Relaxed structures from a DFT study of interstitial O at the (011) twin boundary in C54 TiSi2

They can include metastable forms and reference structures, such as a clean host or a free molecule. Learned potentials proposed many of the starting structures, and made any amorphous part.

A periodic cell (OSi128Ti64), relaxed in r2SCAN with the first 40 atoms held:
193
Lattice="9.5577 5.9227 0 -9.5577 5.9227 0 0 0 23.9105" pbc="T T T"
Ti -0.637 1.711 0
Ti -4.143 4.672 0
Ti 0.637 4.673 0
Ti 5.416 4.672 0
Ti -5.416 7.634 0
Ti -0.637 7.634 0
Ti 4.142 7.634 0
Ti 0.637 10.595 0
Si -3 2.649 1.154
Si 1.779 2.649 1.154
Si -6.558 5.611 1.154
Si -1.779 5.611 1.154
Si 3 5.611 1.154
Si 7.779 5.611 1.154
Si -3 8.572 1.154
Si 1.779 8.572 1.154
Si 0.604 0.649 1.992
Si -5.383 3.61 1.992
Si -0.604 3.61 1.992
Si 4.175 3.611 1.992
Si -4.175 6.572 1.992
Si 0.604 6.572 1.992
Si 5.383 6.572 1.992
Si -0.604 9.533 1.992
Si 0.604 0.649 21.918
Si -5.383 3.61 21.918
Si -0.604 3.61 21.918
Si 4.175 3.611 21.918
Si -4.175 6.572 21.918
Si 0.604 6.572 21.918
Si 5.383 6.572 21.918
Si -0.604 9.533 21.918
Si -3 2.649 22.756
Si 1.779 2.649 22.756
Si -6.558 5.611 22.756
Si -1.779 5.611 22.756
Si 3 5.611 22.756
Si 7.779 5.611 22.756
Si -3 8.572 22.756
Si 1.779 8.572 22.756
Ti -1.778 1.575 3.023
Ti -3.001 4.536 3.024
Ti 1.776 4.534 3.021
Ti 6.555 4.533 3.025
Ti -6.56 7.496 3.025
Ti -1.782 7.496 3.026
Ti 3 7.495 3.018
Ti 1.777 10.456 3.018
Si 0.586 2.51 3.974
Si -5.371 5.467 3.975
Si -0.592 5.467 3.97
Si 4.183 5.468 3.967
Si -4.197 8.425 3.979
Si 0.589 8.43 3.972
Si 5.368 8.431 3.968
Si -0.594 11.385 3.967
Si -1.789 3.523 5.017
Si 2.987 3.516 5.014
Si -7.784 6.474 5.007
Si -2.993 6.479 5.02
Si 1.784 6.48 5.006
Si 6.564 6.485 5.009
Si -1.791 9.438 5.014
Si 2.989 9.434 5.004
Ti -0.607 1.474 5.962
Ti -4.185 4.439 5.975
Ti 0.592 4.445 5.97
Ti 5.376 4.446 5.95
Ti -5.385 7.391 5.982
Ti -0.601 7.402 5.969
Ti 4.185 7.404 5.958
Ti 0.588 10.357 5.966
Si -2.984 2.4 6.921
Si 1.762 2.398 6.902
Si -6.571 5.313 6.88
Si -1.787 5.355 6.927
Si 2.994 5.384 6.913
Si 7.752 5.352 6.916
Si -2.999 8.316 6.923
Si 1.788 8.316 6.913
Si 0.558 0.425 7.949
Si 4.164 3.446 7.902
Si 5.382 6.373 7.938
Si -5.364 3.401 7.968
Si -0.589 3.41 7.968
Si -4.187 6.375 7.99
Si 0.579 6.383 7.961
Si -0.606 9.332 7.96
Ti -6.605 7.221 8.835
Ti -1.773 1.388 8.929
Ti -2.993 4.328 8.921
Ti 6.539 4.329 8.936
Ti 1.76 4.386 8.893
Ti -1.792 7.305 8.932
Ti 2.994 7.305 8.918
Ti 1.775 10.247 8.898
Si -5.383 5.189 9.939
Si 4.247 5.311 9.911
Si 0.639 2.299 9.955
Si -0.6 5.259 9.95
Si 0.587 8.23 9.951
Si 5.381 8.225 9.964
Si -0.604 11.191 9.955
Si -4.017 8.304 10.147
O -5.809 8.127 10.431
Si -1.778 3.272 10.813
Si -7.83 6.137 10.791
Si -3.02 6.201 10.811
Si 1.768 6.249 10.813
Si 6.584 6.247 10.815
Si -1.726 9.225 10.828
Si 2.972 9.174 10.811
Si 2.965 3.659 10.942
Ti -0.626 1.247 11.962
Ti -4.158 4.192 11.979
Ti 0.639 4.189 11.966
Ti 5.441 4.283 12.024
Ti -0.635 7.152 11.963
Ti 4.144 7.162 11.97
Ti 0.622 10.102 11.976
Ti -5.38 7.055 12.088
Si -1.775 3.267 13.122
Si -7.791 6.22 13.103
Si -2.972 6.197 13.134
Si 1.781 6.221 13.126
Si 6.579 6.254 13.131
Si -1.762 9.187 13.138
Si 2.985 9.174 13.119
Si 3.087 3.297 13.196
Si 0.612 2.304 13.962
Si -5.381 5.206 14.013
Si -0.594 5.257 13.973
Si 4.188 5.307 14.004
Si -4.141 8.207 13.998
Si 0.6 8.215 13.972
Si 5.377 8.227 13.973
Si -0.601 11.189 13.967
Ti -1.772 1.386 15.004
Ti -2.993 4.33 15.007
Ti 1.783 4.341 15.01
Ti 6.563 4.343 15.002
Ti -6.548 7.289 14.985
Ti -1.77 7.298 15.005
Ti 2.995 7.308 15.007
Ti 1.781 10.255 15
Si 0.597 0.445 15.945
Si -0.585 9.33 15.95
Si -5.366 3.399 15.962
Si -0.584 3.406 15.953
Si 4.195 3.396 15.961
Si -4.175 6.362 15.96
Si 0.594 6.371 15.953
Si 5.378 6.372 15.965
Si -2.988 2.4 16.995
Si 1.797 2.391 16.986
Si -6.562 5.352 16.994
Si -1.782 5.353 16.999
Si 2.997 5.357 16.996
Si 7.775 5.356 16.995
Si -2.984 8.32 16.997
Si 1.789 8.319 16.999
Ti -0.59 1.472 17.943
Ti -4.178 4.438 17.949
Ti 0.603 4.436 17.941
Ti 5.38 4.439 17.947
Ti -5.37 7.393 17.947
Ti -0.594 7.396 17.949
Ti 0.6 10.363 17.943
Ti 4.185 7.393 17.953
Si -1.781 3.513 18.901
Si 2.995 3.513 18.898
Si -7.766 6.479 18.895
Si -2.987 6.477 18.899
Si 1.789 6.478 18.897
Si 6.571 6.479 18.898
Si -1.782 9.438 18.9
Si 2.995 9.437 18.902
Si 0.593 2.503 19.938
Si -5.368 5.467 19.938
Si -0.587 5.465 19.937
Si 4.19 5.465 19.939
Si -4.185 8.427 19.939
Si 0.593 8.428 19.938
Si 5.373 8.427 19.941
Si -0.587 11.39 19.937
Ti -1.775 1.573 20.888
Ti -2.999 4.533 20.889
Ti 1.78 4.532 20.889
Ti 6.558 4.533 20.889
Ti -6.555 7.497 20.887
Ti -1.775 7.496 20.888
Ti 3.003 7.496 20.887
Ti 1.779 10.455 20.89

A periodic cell (OSi128Ti64), relaxed in r2SCAN with the first 40 atoms held:
193
Lattice="9.5577 5.9227 0 -9.5577 5.9227 0 0 0 23.9105" pbc="T T T"
Ti -0.637 1.711 0
Ti -4.143 4.672 0
Ti 0.637 4.673 0
Ti 5.416 4.672 0
Ti -5.416 7.634 0
Ti -0.637 7.634 0
Ti 4.142 7.634 0
Ti 0.637 10.595 0
Si -3 2.649 1.154
Si 1.779 2.649 1.154
Si -6.558 5.611 1.154
Si -1.779 5.611 1.154
Si 3 5.611 1.154
Si 7.779 5.611 1.154
Si -3 8.572 1.154
Si 1.779 8.572 1.154
Si 0.604 0.649 1.992
Si -5.383 3.61 1.992
Si -0.604 3.61 1.992
Si 4.175 3.611 1.992
Si -4.175 6.572 1.992
Si 0.604 6.572 1.992
Si 5.383 6.572 1.992
Si -0.604 9.533 1.992
Si 0.604 0.649 21.918
Si -5.383 3.61 21.918
Si -0.604 3.61 21.918
Si 4.175 3.611 21.918
Si -4.175 6.572 21.918
Si 0.604 6.572 21.918
Si 5.383 6.572 21.918
Si -0.604 9.533 21.918
Si -3 2.649 22.756
Si 1.779 2.649 22.756
Si -6.558 5.611 22.756
Si -1.779 5.611 22.756
Si 3 5.611 22.756
Si 7.779 5.611 22.756
Si -3 8.572 22.756
Si 1.779 8.572 22.756
Ti -1.779 1.575 3.024
Ti -3.002 4.534 3.022
Ti 1.776 4.535 3.022
Ti 6.556 4.535 3.023
Ti -6.558 7.498 3.023
Ti -1.779 7.497 3.023
Ti 3 7.497 3.023
Ti 1.776 10.457 3.022
Si 0.588 2.508 3.973
Si -5.372 5.467 3.97
Si -0.593 5.466 3.97
Si 4.186 5.468 3.971
Si -4.19 8.429 3.972
Si 0.588 8.429 3.974
Si 5.367 8.429 3.973
Si -0.593 11.389 3.971
Si -1.791 3.52 5.015
Si 2.988 3.52 5.013
Si -7.775 6.48 5.011
Si -2.995 6.479 5.013
Si 1.784 6.479 5.013
Si 6.563 6.48 5.013
Si -1.79 9.442 5.014
Si 2.988 9.441 5.013
Ti -0.603 1.478 5.963
Ti -4.187 4.44 5.965
Ti 0.591 4.441 5.967
Ti 5.371 4.44 5.965
Ti -5.38 7.401 5.963
Ti -0.601 7.399 5.966
Ti 4.179 7.4 5.963
Ti 0.593 10.364 5.967
Si -2.996 2.398 6.919
Si 1.779 2.4 6.913
Si -6.572 5.366 6.917
Si -1.794 5.359 6.921
Si 2.986 5.361 6.916
Si 7.765 5.363 6.918
Si -2.998 8.323 6.916
Si 1.783 8.32 6.916
Si 0.58 0.456 7.96
Si -5.379 3.409 7.951
Si -0.599 3.41 7.96
Si 4.182 3.411 7.953
Si -4.192 6.374 7.954
Si 0.585 6.373 7.963
Si 5.364 6.368 7.957
Si -0.598 9.336 7.956
Ti -1.789 1.382 8.92
Ti -3.009 4.346 8.918
Ti 1.77 4.341 8.908
Ti 6.552 4.337 8.905
Ti -6.569 7.314 8.905
Ti -1.782 7.307 8.905
Ti 2.994 7.303 8.913
Ti 1.764 10.27 8.899
Si 0.594 2.308 9.946
Si 4.165 5.247 9.926
Si -5.399 5.291 9.915
Si -0.61 5.267 9.942
Si -4.185 8.232 9.932
Si 0.595 8.231 9.938
Si 5.374 8.221 9.917
Si -0.613 11.187 9.94
Si -1.78 3.272 10.786
Si 2.983 3.27 10.787
Si -7.792 6.234 10.775
Si 1.755 6.232 10.781
Si 6.538 6.213 10.782
Si -2.999 6.255 10.783
Si -1.784 9.184 10.78
Si 3.005 9.213 10.752
Ti -0.646 1.243 11.94
Ti -4.162 4.247 11.876
Ti 0.63 4.212 11.945
Ti 5.406 4.18 11.928
Ti 4.107 7.131 11.87
Ti -5.422 7.178 11.93
Ti -0.636 7.163 11.943
Ti 0.631 10.125 11.93
Si 2.95 9.207 13.039
Si -1.714 3.309 13.107
Si 3.008 3.286 13.098
Si 6.641 6.085 13.09
Si -7.784 6.237 13.083
Si -2.998 6.204 13.098
Si 1.789 6.237 13.099
Si -1.781 9.181 13.089
Si 5.639 8.2 13.517
Si 0.606 2.305 13.937
Si -5.428 5.324 13.853
Si -0.593 5.288 13.94
Si 4.204 5.295 13.929
Si -4.177 8.208 13.942
Si 0.597 8.231 13.937
Si -0.581 11.171 13.946
O 4.841 8.675 14.928
Ti -1.766 1.357 14.963
Ti -3.064 4.272 15.001
Ti 1.78 4.345 14.976
Ti 6.569 4.311 14.988
Ti -6.572 7.318 14.97
Ti -1.786 7.297 14.973
Ti 3.05 7.35 14.953
Ti 1.773 10.277 14.985
Si 0.571 0.46 15.923
Si -0.596 3.396 15.934
Si 4.19 3.417 15.927
Si -4.221 6.334 15.93
Si 0.591 6.366 15.939
Si -0.588 9.317 15.938
Si 5.399 6.26 16.048
Si 3.976 9.37 16.225
Si -2.965 2.371 17.03
Si 1.782 2.401 16.98
Si -1.803 5.342 16.971
Si 7.782 5.337 16.99
Si 2.99 5.353 16.983
Si -6.635 5.471 16.989
Si -2.994 8.297 16.978
Si 1.765 8.285 16.986
Ti -0.597 1.469 17.944
Ti 0.591 4.442 17.925
Ti -5.37 7.409 17.94
Ti -0.597 7.384 17.933
Ti 0.601 10.359 17.932
Ti 5.375 4.413 17.952
Ti -4.176 4.453 17.979
Ti 4.183 7.375 17.977
Si -1.776 3.517 18.902
Si 2.985 3.516 18.891
Si -7.788 6.484 18.92
Si -2.984 6.491 18.892
Si 1.786 6.477 18.89
Si 6.572 6.469 18.89
Si -1.784 9.431 18.889
Si 2.992 9.447 18.905
Si 0.585 2.515 19.934
Si -5.371 5.478 19.945
Si -0.588 5.465 19.933
Si 4.188 5.457 19.944
Si -4.187 8.426 19.943
Si 0.584 8.421 19.938
Si -0.589 11.379 19.936
Si 5.38 8.423 19.951
Ti -1.774 1.568 20.887
Ti -2.999 4.536 20.887
Ti 1.778 4.532 20.887
Ti 6.56 4.529 20.889
Ti -6.557 7.501 20.89
Ti -1.776 7.496 20.888
Ti 3.002 7.497 20.88
Ti 1.776 10.455 20.886

A slab (OSi128Ti64), relaxed in r2SCAN with the first 40 atoms held:
193
Lattice="9.5577 5.9227 0 -9.5577 5.9227 0 0 0 36.36" pbc="T T F"
Si 0.636 0.672 14.702
Si -5.349 3.63 14.705
Si -0.57 3.63 14.705
Si 4.209 3.63 14.705
Si -4.143 6.595 14.702
Si 0.636 6.595 14.702
Si 5.415 6.595 14.702
Si -0.57 9.553 14.705
Si -2.964 2.669 15.547
Si 1.815 2.669 15.547
Si -6.527 5.633 15.548
Si -1.748 5.633 15.548
Si 3.031 5.633 15.548
Si 7.81 5.633 15.548
Si -2.964 8.592 15.547
Si 1.815 8.592 15.547
Ti -0.604 1.732 16.701
Ti -4.108 4.691 16.7
Ti 0.671 4.692 16.7
Ti 5.45 4.691 16.7
Ti -5.383 7.656 16.701
Ti -0.604 7.655 16.701
Ti 4.175 7.655 16.701
Ti 0.671 10.614 16.7
Si -2.963 2.673 17.856
Si 1.816 2.673 17.856
Si -6.526 5.635 17.856
Si -1.747 5.635 17.856
Si 3.032 5.635 17.856
Si 7.811 5.635 17.856
Si -2.963 8.596 17.856
Si 1.816 8.596 17.856
Si 0.637 0.671 18.694
Si -5.348 3.632 18.695
Si -0.569 3.632 18.695
Si 4.21 3.632 18.695
Si -4.142 6.594 18.694
Si 0.637 6.594 18.694
Si 5.416 6.594 18.694
Si -0.569 9.555 18.695
Si -0.214 3.078 6.499
Si 4.566 3.078 6.499
Si -0.213 9 6.498
Si 4.565 9.001 6.498
Si -5.43 5.34 6.905
Si -0.651 5.341 6.906
Si 4.128 5.34 6.906
Si -0.651 11.262 6.907
Ti -2.95 4.286 7.746
Ti 1.829 4.286 7.746
Ti 6.607 4.286 7.747
Ti 1.828 10.209 7.746
Ti -1.768 1.413 7.801
Ti -6.547 7.336 7.801
Ti -1.768 7.336 7.801
Ti 3.011 7.336 7.801
Si -8.889 6.335 8.734
Si -4.111 6.335 8.734
Si 0.668 6.335 8.734
Si 5.447 6.335 8.734
Si -5.333 3.397 8.818
Si -0.554 3.397 8.818
Si 4.225 3.397 8.818
Si -0.554 9.319 8.818
Si -2.967 2.441 9.727
Si 1.812 2.441 9.727
Si -6.502 5.354 9.726
Si -1.723 5.354 9.725
Si 3.056 5.354 9.725
Si 7.835 5.354 9.725
Si -2.967 8.363 9.727
Si 1.812 8.363 9.727
Ti -0.564 1.477 10.703
Ti -4.131 4.471 10.728
Ti 0.648 4.471 10.728
Ti 5.427 4.471 10.728
Ti -5.343 7.4 10.703
Ti -0.564 7.4 10.703
Ti 4.215 7.4 10.703
Ti 0.648 10.394 10.728
Si -1.752 3.527 11.686
Si 3.026 3.527 11.686
Si -7.726 6.507 11.668
Si -2.947 6.507 11.668
Si 1.831 6.507 11.668
Si 6.61 6.507 11.668
Si -1.752 9.45 11.686
Si 3.026 9.45 11.686
Si 0.621 2.518 12.719
Si -5.333 5.481 12.723
Si -0.554 5.48 12.723
Si 4.225 5.481 12.723
Si -4.157 8.44 12.718
Si 0.622 8.44 12.719
Si 5.4 8.44 12.719
Si -0.554 11.403 12.723
Ti -1.749 1.593 13.671
Ti -2.965 4.554 13.672
Ti 1.814 4.554 13.672
Ti 6.593 4.553 13.672
Ti -6.528 7.516 13.67
Ti -1.749 7.516 13.671
Ti 3.03 7.516 13.671
Ti 1.814 10.476 13.672
Ti -1.745 1.595 19.727
Ti -2.966 4.558 19.728
Ti 1.813 4.555 19.728
Ti 6.591 4.556 19.727
Ti -6.523 7.518 19.73
Ti -1.745 7.517 19.729
Ti 3.035 7.518 19.731
Ti 1.813 10.48 19.73
Si 0.622 2.529 20.684
Si -5.333 5.489 20.683
Si -0.556 5.489 20.683
Si 4.225 5.486 20.68
Si -4.156 8.449 20.682
Si 0.623 8.45 20.682
Si 5.404 8.453 20.683
Si -0.557 11.413 20.681
Si -1.754 3.541 21.721
Si 3.023 3.538 21.728
Si -7.732 6.502 21.724
Si -2.957 6.501 21.725
Si 1.82 6.498 21.723
Si 6.597 6.494 21.716
Si -1.757 9.459 21.723
Si 3.023 9.468 21.727
Ti -0.561 1.502 22.684
Ti -4.153 4.465 22.686
Ti 0.632 4.46 22.679
Ti 5.406 4.452 22.68
Ti -5.336 7.421 22.683
Ti -0.564 7.415 22.677
Ti 4.212 7.421 22.672
Ti 0.629 10.385 22.674
Si -2.959 2.43 23.625
Si 1.835 2.421 23.645
Si -6.538 5.391 23.643
Si -1.759 5.383 23.64
Si 3.018 5.379 23.64
Si 7.805 5.381 23.629
Si -2.954 8.337 23.636
Si 1.814 8.344 23.628
Si 5.397 6.375 24.65
Si 0.648 0.46 24.667
Si -5.354 3.447 24.672
Si -0.543 3.446 24.687
Si 4.217 3.434 24.694
Si -4.159 6.381 24.699
Si 0.627 6.374 24.667
Si -0.562 9.35 24.666
Ti -1.717 1.408 25.585
Ti -2.953 4.333 25.645
Ti 6.594 4.362 25.636
Ti 3.01 7.341 25.618
Ti 1.832 4.344 25.669
Ti -6.515 7.324 25.661
Ti -1.757 7.336 25.65
Ti 1.834 10.266 25.655
Si 5.414 8.193 26.507
Si -0.591 5.297 26.643
Si 4.184 5.304 26.606
Si 0.633 8.248 26.638
Si -0.542 11.216 26.593
Si 0.667 2.296 26.658
Si -5.319 5.29 26.731
Si -4.132 8.242 26.668
Si -2.982 6.198 27.533
Si 1.767 6.268 27.543
Si 6.646 6.287 27.454
Si -1.66 3.262 27.596
Si -7.712 6.24 27.56
Si -1.766 9.232 27.592
Si 3.043 9.235 27.629
Si 3.053 3.3 27.67
Ti -4.011 3.947 28.625
Ti 0.593 4.274 28.58
Ti 5.419 4.443 28.633
Ti -0.646 7.209 28.609
Ti 4.213 7.223 28.57
Ti 0.584 10.181 28.61
Ti -0.551 1.159 28.661
Ti -5.343 7.184 28.664
Si 1.733 8.084 29.416
Si 1.721 2.309 29.502
Si -3.005 8.262 29.518
Si 6.575 6.777 29.743
O 5.513 8.193 29.728
Si -1.775 10.422 29.718
Si 2.374 5.805 29.791
Si -2.751 5.949 29.846
Si -7.427 5.975 29.879

A slab (OSi128Ti64), relaxed in r2SCAN with the first 40 atoms held:
193
Lattice="9.5577 5.9227 0 -9.5577 5.9227 0 0 0 36.36" pbc="T T F"
Si 0.636 0.672 14.702
Si -5.349 3.63 14.705
Si -0.57 3.63 14.705
Si 4.209 3.63 14.705
Si -4.143 6.595 14.702
Si 0.636 6.595 14.702
Si 5.415 6.595 14.702
Si -0.57 9.553 14.705
Si -2.964 2.669 15.547
Si 1.815 2.669 15.547
Si -6.527 5.633 15.548
Si -1.748 5.633 15.548
Si 3.031 5.633 15.548
Si 7.81 5.633 15.548
Si -2.964 8.592 15.547
Si 1.815 8.592 15.547
Ti -0.604 1.732 16.701
Ti -4.108 4.691 16.7
Ti 0.671 4.692 16.7
Ti 5.45 4.691 16.7
Ti -5.383 7.656 16.701
Ti -0.604 7.655 16.701
Ti 4.175 7.655 16.701
Ti 0.671 10.614 16.7
Si -2.963 2.673 17.856
Si 1.816 2.673 17.856
Si -6.526 5.635 17.856
Si -1.747 5.635 17.856
Si 3.032 5.635 17.856
Si 7.811 5.635 17.856
Si -2.963 8.596 17.856
Si 1.816 8.596 17.856
Si 0.637 0.671 18.694
Si -5.348 3.632 18.695
Si -0.569 3.632 18.695
Si 4.21 3.632 18.695
Si -4.142 6.594 18.694
Si 0.637 6.594 18.694
Si 5.416 6.594 18.694
Si -0.569 9.555 18.695
Si -0.214 3.078 6.498
Si 4.565 3.078 6.498
Si -0.214 9.001 6.498
Si 4.565 9.001 6.498
Si -5.43 5.34 6.906
Si -0.651 5.34 6.905
Si 4.128 5.34 6.905
Si -0.651 11.263 6.905
Ti -2.951 4.286 7.746
Ti 1.828 4.286 7.746
Ti 6.607 4.286 7.746
Ti 1.828 10.209 7.746
Ti -1.768 1.413 7.801
Ti -6.547 7.336 7.801
Ti -1.768 7.336 7.801
Ti 3.011 7.336 7.8
Si -8.89 6.335 8.734
Si -4.111 6.335 8.733
Si 0.668 6.335 8.734
Si 5.447 6.335 8.733
Si -5.333 3.397 8.818
Si -0.554 3.397 8.818
Si 4.225 3.397 8.818
Si -0.554 9.319 8.818
Si -2.967 2.441 9.727
Si 1.812 2.441 9.727
Si -6.502 5.354 9.725
Si -1.723 5.354 9.725
Si 3.056 5.354 9.725
Si 7.835 5.354 9.725
Si -2.967 8.363 9.727
Si 1.812 8.363 9.727
Ti -0.564 1.477 10.703
Ti -4.131 4.471 10.728
Ti 0.647 4.471 10.728
Ti 5.426 4.471 10.728
Ti -5.343 7.4 10.703
Ti -0.564 7.4 10.703
Ti 4.215 7.4 10.703
Ti 0.648 10.394 10.728
Si -1.753 3.527 11.686
Si 3.026 3.527 11.686
Si -7.726 6.507 11.668
Si -2.948 6.507 11.668
Si 1.832 6.507 11.668
Si 6.61 6.507 11.668
Si -1.753 9.45 11.686
Si 3.027 9.45 11.686
Si 0.621 2.517 12.719
Si -5.333 5.48 12.723
Si -0.554 5.481 12.723
Si 4.224 5.481 12.723
Si -4.157 8.44 12.718
Si 0.622 8.44 12.719
Si 5.4 8.44 12.719
Si -0.554 11.403 12.723
Ti -1.749 1.593 13.671
Ti -2.965 4.554 13.672
Ti 1.814 4.554 13.672
Ti 6.593 4.554 13.672
Ti -6.528 7.516 13.67
Ti -1.749 7.516 13.671
Ti 3.03 7.516 13.67
Ti 1.814 10.476 13.672
Ti -1.746 1.596 19.728
Ti -2.966 4.555 19.728
Ti 1.812 4.556 19.728
Ti 6.592 4.554 19.726
Ti -6.524 7.515 19.728
Ti -1.745 7.519 19.728
Ti 3.034 7.516 19.729
Ti 1.812 10.479 19.727
Si 0.622 2.527 20.683
Si -5.335 5.486 20.683
Si -0.555 5.49 20.682
Si 4.223 5.487 20.683
Si 0.622 8.45 20.682
Si -4.155 8.451 20.685
Si 5.402 8.45 20.684
Si -0.555 11.411 20.681
Si -1.754 3.54 21.724
Si 3.021 3.538 21.723
Si -7.738 6.496 21.723
Si -2.956 6.5 21.721
Si 1.821 6.502 21.727
Si 6.602 6.496 21.72
Si -1.755 9.463 21.722
Si 3.017 9.459 21.725
Ti -0.563 1.496 22.683
Ti -4.151 4.462 22.683
Ti 0.63 4.46 22.682
Ti 5.408 4.461 22.684
Ti -5.343 7.419 22.679
Ti -0.56 7.423 22.682
Ti 4.213 7.419 22.681
Ti 0.629 10.378 22.681
Si -2.961 2.424 23.631
Si 1.824 2.417 23.63
Si -6.535 5.374 23.64
Si -1.757 5.389 23.636
Si 3.021 5.378 23.641
Si 7.8 5.382 23.636
Si -2.953 8.343 23.631
Si 1.825 8.345 23.65
Si 0.632 0.45 24.674
Si -5.348 3.415 24.679
Si -0.566 3.44 24.675
Si 4.217 3.414 24.672
Si -4.15 6.385 24.669
Si 0.625 6.373 24.677
Si 5.408 6.387 24.665
Si -0.55 9.367 24.694
Ti -1.748 1.411 25.618
Ti -2.965 4.341 25.626
Ti 6.6 4.348 25.637
Ti -6.533 7.304 25.625
Ti -1.746 7.336 25.635
Ti 1.826 4.352 25.654
Ti 3.014 7.309 25.66
Ti 1.833 10.278 25.663
Si 0.651 2.272 26.556
Si -5.343 5.294 26.604
Si -0.579 5.301 26.646
Si 4.218 5.294 26.595
Si 0.65 8.257 26.628
Si -0.567 11.239 26.648
Si -4.119 8.23 26.653
Si 5.416 8.241 26.671
Si -2.94 6.252 27.529
Si 6.615 6.271 27.53
Si -1.786 3.309 27.582
Si 3.095 3.26 27.598
Si -1.739 9.229 27.603
Si 1.789 6.234 27.701
Si -7.706 6.266 27.654
Si 3.046 9.243 27.744
Ti 0.654 4.104 28.52
Ti -0.531 1.428 28.643
Ti -4.209 4.313 28.622
Ti 5.387 4.308 28.576
Ti -0.6 7.226 28.573
Ti 0.627 10.151 28.582
Ti -5.298 7.131 28.682
Ti 4.211 7.101 28.658
Si 1.826 7.97 29.434
Si -3.085 2.273 29.459
Si -6.666 5.02 29.489
Si 2.97 4.966 29.5
Si -3.028 8.267 29.477
O 0.674 2.51 29.802
Si 2.387 2.638 29.833
Si 7.069 5.949 29.822
Si -2.628 6.018 29.856
